Relaxed surfaces of MgIn2Te4 (P-42c)

Miller indices refer to the conventional cell with roughly a = 6.3 Å, c = 12.5 Å. A slab's termination, or an adsorbate's site, needn't be the most stable one. Unless it was free, the lattice is the bulk crystal's, which may come from another functional.

A (101) slab (8 In, 4 Mg and 16 Te atoms), relaxed in r2SCAN+rVV10:
28
Lattice="6.2776 0 0 0 13.9928 0 0 0 24.3084" pbc="T T F"
Te 4.844 13.502 7.022
Te 1.564 6.368 7.057
Mg 5.98 11.463 8.316
Te 1.459 2.024 8.356
Te 4.59 9.067 8.397
In 2.796 4.432 8.503
In 3.29 0.002 9.194
In 0.09 7.09 9.281
Te 1.566 11.983 10.24
Te 4.767 4.971 10.327
Mg 0.061 2.675 10.706
In 3.193 9.765 10.751
Te 4.876 0.489 11.501
Te 1.724 7.515 11.54
Te 1.724 3.617 12.768
Te 4.876 10.644 12.808
In 3.193 1.367 13.557
Mg 0.061 8.457 13.602
Te 4.767 6.161 13.981
Te 1.566 13.142 14.068
In 0.09 4.042 15.027
In 3.29 11.13 15.114
In 2.796 6.701 15.805
Te 4.59 2.065 15.912
Te 1.459 9.108 15.953
Mg 5.98 13.662 15.992
Te 1.564 4.764 17.251
Te 4.844 11.623 17.286

A (103) slab (12 In, 6 Mg and 24 Te atoms), relaxed in r2SCAN+rVV10:
42
Lattice="6.2776 0 0 0 22.6067 0 0 0 23.964" pbc="T T F"
Te 4.84 0.997 7.137
Te 1.684 12.461 7.078
Te 4.761 5.672 7.441
Te 1.697 17.089 7.517
Mg 5.913 3.285 8.052
In 2.752 14.653 8.145
Te 4.624 9.974 8.618
Te 1.429 21.313 8.698
In 5.938 7.515 8.934
In 2.844 18.976 9.09
In 3.277 0.827 9.342
Mg 0.096 12.11 9.268
Te 1.774 3.205 9.818
Te 4.959 14.521 9.846
Te 1.806 7.145 10.66
Te 4.953 18.47 10.799
In 3.159 9.612 10.971
Mg 0.042 20.946 11.093
Te 1.469 11.7 11.746
Te 4.61 0.373 11.831
In 0.111 2.574 11.982
In 3.271 13.877 11.982
Te 4.61 4.774 12.133
Te 1.469 16.054 12.218
Mg 0.042 6.808 12.871
In 3.159 18.142 12.993
Te 4.953 9.284 13.165
Te 1.806 20.609 13.304
Te 1.774 1.942 14.146
Te 4.959 13.233 14.118
In 3.277 4.32 14.622
Mg 0.096 15.643 14.696
In 2.844 8.778 14.874
In 5.938 20.239 15.03
Te 1.429 6.44 15.266
Te 4.624 17.78 15.345
In 2.752 13.101 15.819
Mg 5.913 1.862 15.912
Te 1.697 10.665 16.447
Te 4.761 22.082 16.523
Te 4.84 4.151 16.827
Te 1.684 15.293 16.886

A (110) slab (12 In, 6 Mg and 24 Te atoms), relaxed in r2SCAN+rVV10 with the first 14 atoms held:
42
Lattice="8.8779 0 0 0 12.5056 0 0 0 25.6498" pbc="T T F"
Te 0.199 1.695 11.635
Te 4.24 1.695 11.609
In 6.658 3.126 11.622
Te 4.638 7.948 11.609
Te 8.679 7.948 11.635
In 2.219 9.379 11.622
Te 2.206 4.558 13.642
Te 6.672 10.811 13.642
Mg 0 0 13.842
In 4.439 0 13.842
Mg 0 6.253 13.842
In 4.439 6.253 13.842
Te 6.672 4.558 14.041
Te 2.206 10.811 14.041
Te 8.702 1.539 7.066
Te 0.176 7.791 7.066
Te 4.662 1.795 7.174
Te 4.215 8.048 7.174
In 2.205 2.619 7.765
In 6.673 8.872 7.765
Te 6.635 4.578 9.241
Te 2.243 10.831 9.241
In 8.872 0.001 9.338
Mg 4.47 0.053 9.253
In 0.005 6.254 9.338
Mg 4.408 6.306 9.253
Te 2.234 4.63 9.738
Te 6.644 10.883 9.738
In 2.219 3.065 15.995
In 6.659 9.318 15.995
Te 8.627 1.684 16.12
Te 0.251 7.937 16.12
Te 4.632 1.654 16.164
Te 4.246 7.906 16.164
In 8.709 5.836 17.837
In 0.169 12.089 17.837
Mg 4.616 5.799 17.851
Mg 4.262 12.051 17.851
Te 2.217 4.476 18.466
Te 6.661 10.729 18.466
Te 6.695 4.801 19.23
Te 2.182 11.054 19.23

A (221) slab (20 In, 10 Mg and 40 Te atoms), relaxed in r2SCAN+rVV10 with the first 28 atoms held:
70
Lattice="8.8779 0 0 4.4389 25.4021 0 0 0 24.9834" pbc="T T F"
Te 9.077 19.753 10.448
Te 4.24 19.749 10.474
In 6.658 21.16 10.711
Te 2.233 9.903 10.765
Te 6.645 9.834 11.157
Mg 4.439 11.538 11.257
In 8.878 11.538 11.257
Te 4.24 0.508 11.541
Te 0.199 0.503 11.567
In 6.658 1.915 11.804
Te 6.645 16.06 11.858
Te 11.111 15.99 12.25
Mg 4.439 17.694 12.35
In 8.878 17.694 12.35
Te 4.638 6.664 12.633
Te 8.679 6.66 12.659
In 2.219 8.071 12.896
Te 11.111 22.217 12.95
Te 6.645 22.147 13.343
Mg 4.439 23.851 13.443
In 8.878 23.851 13.443
Te 4.24 12.821 13.726
Te 9.077 12.816 13.752
Te 2.206 2.971 14.043
In 6.658 14.228 13.989
Te 6.672 2.901 14.435
In 4.439 4.605 14.535
Mg 8.878 4.605 14.535
Te 6.649 17.222 6.908
Te 8.695 1.099 7.141
Te 4.659 1.384 7.4
Te 11.092 16.69 7.635
In 2.17 1.983 8.107
Te 9.086 7.258 8.057
Te 4.184 7.53 8.247
Mg 8.748 17.944 8.397
In 4.6 17.839 8.469
Te 6.64 23.011 8.663
In 6.683 8.162 8.862
Mg 9.008 24.563 9.006
Te 11.03 22.758 9.098
In 13.098 24.503 9.058
Te 8.681 13.395 9.239
Te 4.741 13.666 9.582
In 11.093 14.608 9.633
Te 6.638 3.771 9.7
Mg 4.413 5.459 10.014
In 8.868 5.415 10.103
Te 2.224 3.762 10.343
Mg 8.677 10.338 14.845
Te 4.72 18.978 14.881
Te 8.688 18.97 14.928
In 11.12 20.334 15.021
In 4.327 10.515 15.17
Te 2.107 8.931 15.63
In 2.247 0.868 15.749
Mg 9.108 16.562 16.137
Te 9.096 24.988 16.102
Te 13.091 25.032 16.084
In 4.279 16.609 16.2
Te 6.581 9.73 16.563
Te 6.686 15.2 16.629
In 6.567 6.857 16.671
Te 9.078 6.027 16.914
Te 4.212 5.63 17.108
Mg 8.7 22.535 17.269
In 4.632 22.596 17.333
Te 11.149 15.4 17.445
Te 11.116 21.219 17.755
Te 6.649 21.343 18.515

A (110) slab (12 In, 6 Mg and 24 Te atoms), relaxed in r2SCAN+rVV10:
42
Lattice="8.8779 0 0 0 12.5056 0 0 0 27.6833" pbc="T T F"
Te 0.248 7.721 7.02
Te 4.316 8.367 7.575
In 6.907 8.97 7.852
Te 6.904 11.819 8.33
Te 6.628 4.587 9.17
Te 2.296 10.729 9.151
In 0.201 6.08 9.279
Mg 4.287 6.208 9.355
Te 2.284 4.385 9.502
Mg 4.645 12.034 9.874
In 0.174 12.316 10.025
Te 8.545 7.989 11.396
Te 4.168 1.654 11.526
In 6.524 3.217 11.573
Te 4.544 7.936 11.622
In 2.117 9.305 11.64
Te 0.107 1.833 11.872
Mg 8.731 6.323 13.629
Te 6.566 10.859 13.64
Te 2.093 4.59 13.672
In 4.322 0.045 13.836
In 4.322 6.298 13.848
Te 6.566 4.606 14.044
Te 2.093 10.843 14.012
Mg 8.731 0.07 14.054
Te 0.107 8.086 15.812
In 2.117 3.052 16.043
Te 4.544 1.683 16.061
In 6.524 9.47 16.11
Te 4.168 7.907 16.158
Te 8.545 1.736 16.287
In 0.174 6.063 17.658
Mg 4.645 5.781 17.809
Te 2.284 10.638 18.181
Mg 4.287 12.461 18.329
In 0.201 12.333 18.404
Te 2.296 4.476 18.532
Te 6.628 10.84 18.513
Te 6.904 5.566 19.353
In 6.907 2.717 19.831
Te 4.316 2.114 20.108
Te 0.248 1.468 20.663

A (203) slab (20 In, 10 Mg and 40 Te atoms), relaxed in r2SCAN+rVV10 with the first 26 atoms held:
70
Lattice="6.2776 0 0 0 31.3087 0 0 0 27.5706" pbc="T T F"
Te 4.577 21.549 11.399
Te 1.701 5.714 11.639
In 0 19.371 11.912
Te 1.701 1.719 12.185
Te 4.577 17.193 12.425
Mg 0 14.985 12.539
In 3.139 30.64 12.539
Te 1.419 28.421 12.668
Te 4.858 12.608 12.878
In 3.139 26.254 13.166
Te 4.858 8.591 13.454
Te 1.419 24.088 13.664
Mg 0 6.214 13.793
In 3.139 21.869 13.793
Te 4.577 4.006 13.907
Te 1.701 19.48 14.147
In 0 1.829 14.42
Te 1.701 15.486 14.692
Te 4.577 30.959 14.932
In 3.139 13.097 15.046
Mg 0 28.752 15.046
Te 1.419 10.878 15.176
Te 4.858 26.374 15.386
In 3.139 8.712 15.673
Te 4.858 22.358 15.961
Te 1.419 6.545 16.171
Te 1.374 5.275 6.986
Te 1.515 0.892 7.646
Te 1.616 27.73 7.837
In 2.791 3.342 8.2
Te 4.712 12.397 8.275
In 2.814 29.965 8.684
Te 4.527 7.835 8.818
Te 1.479 23.334 8.872
Mg 5.917 10.221 9.218
In 2.716 25.636 9.289
In 0.054 5.795 9.392
Te 1.431 19.203 9.534
Mg 6.27 1.207 10.043
Te 4.709 3.498 10.105
Te 1.337 14.619 10.07
Te 4.938 30.081 10.403
In 2.657 16.995 10.474
In 3.237 12.54 10.556
Te 4.871 26.139 10.954
Te 1.51 10.354 11.2
Mg 0.083 23.672 11.209
In 3.166 8.105 11.31
Te 4.73 17.747 16.289
Mg 0.041 20.049 16.331
In 3.227 4.42 16.419
Te 1.719 1.931 16.604
In 0.036 15.463 16.969
Mg 5.872 10.991 17.2
Te 1.769 29.276 17.178
Te 4.517 13.398 17.495
In 3.079 26.807 17.538
Te 1.507 24.526 17.6
Te 4.608 8.817 17.972
In 2.758 17.918 18.179
In 3.285 22.385 18.314
Mg 5.897 2.388 18.353
Te 4.596 4.678 18.728
Te 1.437 20.275 18.763
In 5.903 29.43 18.934
Te 1.482 15.816 19.303
Mg 5.936 24.737 19.596
Te 4.674 0.327 19.67
Te 4.594 27.149 19.911
Te 4.747 22.582 20.592

A (312) slab (24 In, 12 Mg and 48 Te atoms), relaxed in r2SCAN+rVV10 with the first 42 atoms held:
84
Lattice="15.3365 0 0 5.0582 16.9835 0 0 0 26.3016" pbc="T T F"
Mg 7.668 2.32 10.954
In 15.336 2.32 10.954
In 8.933 6.566 10.954
In 16.601 6.566 10.954
Mg 10.197 10.812 10.954
In 17.866 10.812 10.954
Te 5.204 9.992 11.223
Te 12.857 10.011 11.212
Te 6.13 14.367 11.393
Te 13.798 14.353 11.371
Te 11.5 5.584 11.541
Te 2.675 1.709 11.563
Te 10.328 1.727 11.551
Te 3.832 5.598 11.563
Mg 5.099 7.726 12.846
In 12.767 7.726 12.846
In 6.363 11.972 12.846
In 14.031 11.972 12.846
Mg 7.628 16.218 12.846
In 15.296 16.218 12.846
Te 10.287 15.417 13.104
Te 17.971 15.398 13.115
Te 6.171 2.776 13.263
Te 13.839 2.789 13.286
Te 7.758 7.133 13.444
Te 8.93 10.99 13.433
Te 15.442 7.115 13.455
Te 16.599 11.004 13.455
In 6.404 0.395 14.738
In 14.072 0.395 14.738
In 7.668 4.641 14.738
Mg 15.336 4.641 14.738
In 10.197 13.133 14.738
Mg 17.866 13.133 14.738
Te 2.659 3.839 14.996
Te 10.343 3.821 15.007
Te 3.601 8.182 15.155
Te 11.269 8.196 15.178
Te 5.188 12.539 15.336
Te 12.872 12.521 15.347
Te 6.361 16.397 15.325
Te 14.029 16.41 15.347
Te 3.922 3.374 7.38
Te 11.211 3.626 7.362
Te 7.47 16.263 7.641
Te 14.01 16.683 7.897
In 11.203 1.42 8.932
In 3.974 1.126 8.978
Te 13.958 0.533 9.115
Te 17.7 13.06 9.093
Te 7.884 4.528 9.236
Mg 12.711 4.906 9.187
Mg 15.341 14.454 9.159
Te 15.463 4.586 9.291
In 5.157 4.782 9.323
Te 10.49 13.003 9.323
Te 16.705 8.83 9.376
In 8.219 14.313 9.354
Te 8.81 8.87 9.543
Te 11.803 16.969 9.717
Mg 18.917 15.114 10.423
In 3.023 1.418 16.142
Mg 10.608 1.438 16.267
In 3.933 5.819 16.67
In 11.448 5.845 16.743
In 5.094 10.035 16.67
Te 15.275 9.274 16.802
Mg 12.569 10.1 16.769
Te 7.739 9.232 16.927
Te 16.509 13.692 17.119
Te 8.88 13.761 17.116
Te 12.991 0.593 17.247
Te 14.065 4.763 17.243
Te 5.312 0.636 17.294
Te 6.445 4.768 17.289
In 15.767 6.81 17.906
In 17.022 11.132 17.859
In 9.392 11.257 17.983
Mg 8.131 6.803 18.132
In 19.335 14.592 18.07
Te 2.712 6.111 19.15
Te 10.355 5.855 19.224
Te 3.984 10.578 19.159
Te 11.523 10.332 19.264

A (111) slab (12 In, 6 Mg and 24 Te atoms), relaxed in r2SCAN+rVV10 with the first 16 atoms held:
42
Lattice="8.8779 0 0 4.4389 13.2701 0 0 0 26.5986" pbc="T T F"
In 6.658 12.504 11.062
Te 6.672 7.285 11.353
Te 11.084 7.151 11.729
In 4.439 8.816 12.108
Mg 8.878 8.816 12.108
Te 4.24 3.773 12.687
Te 9.077 3.782 12.662
In 6.658 5.127 13.154
Te 11.084 13.177 13.445
Te 6.672 13.044 13.82
Mg 4.439 1.438 14.2
In 8.878 1.438 14.2
Te 4.638 9.666 14.779
Te 8.679 9.675 14.754
In 11.097 11.019 15.245
Te 2.233 5.8 15.536
Te 6.641 9.293 6.635
Te 11.091 8.622 7.287
Te 4.572 5.057 8.286
In 8.697 9.646 8.266
Mg 4.556 9.752 8.253
Te 8.651 5.158 8.41
In 2.196 6.3 8.999
Te 2.208 1.408 9.34
Te 6.668 1.118 9.76
In 4.587 2.859 9.992
Mg 8.731 2.889 9.973
Te 9.073 11.123 10.587
Te 4.234 11.162 10.594
Te 6.619 5.708 15.924
In 8.891 7.312 16.284
Mg 4.403 7.378 16.362
Te 8.57 2.126 16.936
Te 4.773 2.37 16.894
In 2.156 3.592 17.317
Mg 4.597 12.789 17.599
In 9.068 13.05 17.752
Te 11.179 11.286 18.11
In 6.802 9.212 18.812
Te 4.261 8.424 18.933
Te 9.11 7.856 19.007
Te 6.82 12.068 19.066

A (111) slab (12 In, 6 Mg and 24 Te atoms), relaxed in r2SCAN+rVV10 with the first 16 atoms held:
42
Lattice="8.8779 0 0 4.4389 13.2701 0 0 0 26.5986" pbc="T T F"
In 6.658 12.504 11.062
Te 6.672 7.285 11.353
Te 11.084 7.151 11.729
In 4.439 8.816 12.108
Mg 8.878 8.816 12.108
Te 4.24 3.773 12.687
Te 9.077 3.782 12.662
In 6.658 5.127 13.154
Te 11.084 13.177 13.445
Te 6.672 13.044 13.82
Mg 4.439 1.438 14.2
In 8.878 1.438 14.2
Te 4.638 9.666 14.779
Te 8.679 9.675 14.754
In 11.097 11.019 15.245
Te 2.233 5.8 15.536
Te 6.612 9.168 6.692
Te 11.086 8.615 7.283
Te 4.616 5.096 8.319
In 8.686 9.588 8.283
Mg 4.534 9.732 8.279
Te 8.576 5.256 8.536
In 2.203 6.26 8.972
Te 2.202 1.414 9.346
Te 6.671 1.133 9.732
In 4.582 2.872 9.975
Mg 8.735 2.909 9.962
Te 9.074 11.12 10.576
Te 4.222 11.171 10.605
Te 6.618 5.703 15.933
In 8.885 7.313 16.283
Mg 4.405 7.38 16.363
Te 8.617 2.116 16.949
Te 4.735 2.359 16.904
In 2.155 3.614 17.312
Mg 4.639 12.767 17.573
In 9.061 13.036 17.763
Te 11.197 11.304 18.105
In 6.787 9.165 18.822
Te 4.237 8.391 18.945
Te 9.138 7.882 19
Te 6.828 12.026 19.068

A (211) slab (16 In, 8 Mg and 32 Te atoms), relaxed in r2SCAN+rVV10 with the first 20 atoms held:
56
Lattice="13.9928 0 0 5.6326 12.8575 0 0 0 25.0572" pbc="T T F"
Te 16.144 5.743 10.916
Te 11.973 12.177 10.892
In 12.585 2.149 11.279
Mg 8.405 8.578 11.279
Te 11.715 4.774 11.781
Te 7.526 11.179 11.773
In 8.382 0.925 11.964
In 4.202 7.354 11.964
Te 7.866 3.652 12.409
Te 17.687 10.086 12.384
Mg 13.993 6.13 12.648
In 9.813 12.559 12.648
Te 3.437 2.408 12.782
Te 13.241 8.813 12.774
Te 9.156 7.281 13.631
Te 13.328 0.847 13.655
Mg 5.588 3.682 14.018
In 15.401 10.111 14.018
Te 4.71 6.283 14.512
Te 14.531 12.735 14.52
In 8.211 8.994 7.336
Te 9.11 12.082 7.303
Te 13.164 5.986 7.528
Te 8.993 4.39 7.967
Te 5.028 10.588 8.034
Te 14.648 10.17 8.641
Mg 5.032 0.757 8.902
Te 4.614 3.38 8.981
In 7.009 12.079 9.063
In 10.747 6.063 9.162
In 14.724 7.616 9.192
Mg 13.841 4.417 9.568
Te 10.536 8.735 9.609
Te 0.903 1.985 9.757
In 6.955 4.474 9.842
Mg 16.987 11.017 9.799
Te 10.452 0.842 10.065
Te 6.242 7.233 10.078
In 1.339 2.474 14.647
In 11.161 8.95 14.687
Te 6.403 10.222 15.146
Te 14.816 5.197 15.221
Te 10.759 11.717 15.208
Mg 11.202 1.228 15.341
In 7.042 7.513 15.416
In 12.25 5.576 16.207
Mg 8.255 11.854 16.219
Te 6.097 2.427 16.453
Te 15.815 9.303 16.716
In 18.174 10.567 16.667
Te 10.574 3.511 16.844
In 7.848 4.337 17.009
Te 12.009 8.076 17.188
Te 1.409 1.234 17.341
Te 12.8 0.286 17.781
Te 7.661 6.845 18.005

A (100) slab (16 In, 8 Mg and 32 Te atoms), relaxed in r2SCAN+rVV10 with the first 22 atoms held:
56
Lattice="6.2776 0 0 0 25.0113 0 0 0 26.8952" pbc="T T F"
Te 4.858 1.695 11.747
Te 1.419 4.558 11.747
Te 4.858 14.201 11.747
Te 1.419 17.063 11.747
Te 4.577 7.948 12.028
Te 1.701 10.811 12.028
Te 4.577 20.454 12.028
Te 1.701 23.316 12.028
Mg 0 0 13.448
In 3.139 3.126 13.448
Mg 0 6.253 13.448
Mg 0 12.506 13.448
In 3.139 15.632 13.448
Mg 0 18.758 13.448
Te 1.701 7.948 14.867
Te 4.577 10.811 14.867
Te 1.701 20.454 14.867
Te 4.577 23.316 14.867
Te 1.419 1.695 15.148
Te 4.858 4.558 15.148
Te 1.419 14.201 15.148
Te 4.858 17.063 15.148
Te 1.687 14.337 8.355
Te 4.59 16.927 8.355
Te 1.316 7.919 8.518
Te 4.962 23.345 8.518
Te 4.628 11.341 8.592
Te 1.65 19.923 8.592
Te 1.448 1.14 8.654
Te 4.829 5.113 8.654
Mg 5.28 14.165 8.889
Mg 0.997 17.099 8.889
In 3.139 3.126 9.131
In 2.984 6.548 10.229
In 6.145 9.532 10.232
In 0.133 21.733 10.232
In 3.294 24.716 10.229
In 2.815 12.622 10.297
In 3.463 18.642 10.297
In 3.463 0.116 16.598
In 2.815 6.137 16.598
In 6.145 9.227 16.663
In 2.984 12.21 16.667
In 3.294 19.054 16.667
In 0.133 22.037 16.663
In 3.139 15.632 17.764
Mg 0.997 1.66 18.006
Mg 5.28 4.593 18.006
Te 4.829 13.645 18.242
Te 1.448 17.619 18.242
Te 4.628 7.417 18.303
Te 1.65 23.847 18.303
Te 1.316 10.84 18.378
Te 4.962 20.424 18.378
Te 4.59 1.831 18.541
Te 1.687 4.422 18.541

A (212) slab (16 In, 8 Mg and 32 Te atoms), relaxed in r2SCAN+rVV10 with the first 21 atoms held:
56
Lattice="13.9928 0 0 -2.8163 13.7517 0 0 0 24.9293" pbc="T T F"
Te 13.197 3.496 11.019
In 1.364 1.712 11.242
In 4.158 5.15 11.242
In 6.952 8.588 11.242
Te 7.822 13.584 11.25
Te 2.107 7.068 11.365
Te 4.666 10.218 11.364
Te 6.209 0.607 12.292
In 11.154 2.284 12.522
Mg -0.044 5.722 12.522
Te 0.834 10.729 12.508
Mg 5.544 12.598 12.522
Te 9.112 4.213 12.622
Te 11.67 7.328 12.637
Te 10.38 11.516 13.58
In 6.952 2.857 13.803
Te 7.822 7.853 13.811
In -1.453 9.732 13.803
In 1.342 13.17 13.803
Te 2.107 1.337 13.926
Te 4.666 4.486 13.925
Te 3.514 8.576 7.216
Te 6.032 12.25 7.345
Te 10.628 5.556 8.446
In 3.621 11.058 8.397
Te 7.271 2.654 8.498
Te -0.927 9.371 8.499
In 1.461 8.112 8.904
Te 1.927 13.02 8.974
In 8.804 0.653 9.157
Mg 6.939 11.18 9.619
Te 3.441 2.903 9.839
Te 6.228 6.368 9.787
In 11.169 7.752 9.845
Mg 8.492 4.681 9.856
Mg -0.235 11.719 10.025
Te -2.475 13.216 10.099
Te 9.212 9.866 10.243
Mg 13.832 0.136 14.633
Te 3.522 8.436 14.948
Te 0.922 5.012 15.115
In 8.385 10.345 15.133
Mg 5.709 6.688 15.193
Te 6.303 12.254 15.244
Te 11.561 1.633 15.273
In 12.316 4.287 15.63
In 0.91 7.819 15.748
In 3.866 11.05 15.672
Te 7.263 1.831 16.411
Te 1.845 12.601 16.506
Te -1.377 9.058 16.561
Mg 8.936 7.56 16.787
In 8.168 4.211 17.131
Te 10.679 5.427 17.506
Te 9.473 10.031 17.64
Te 6.616 6.375 17.798
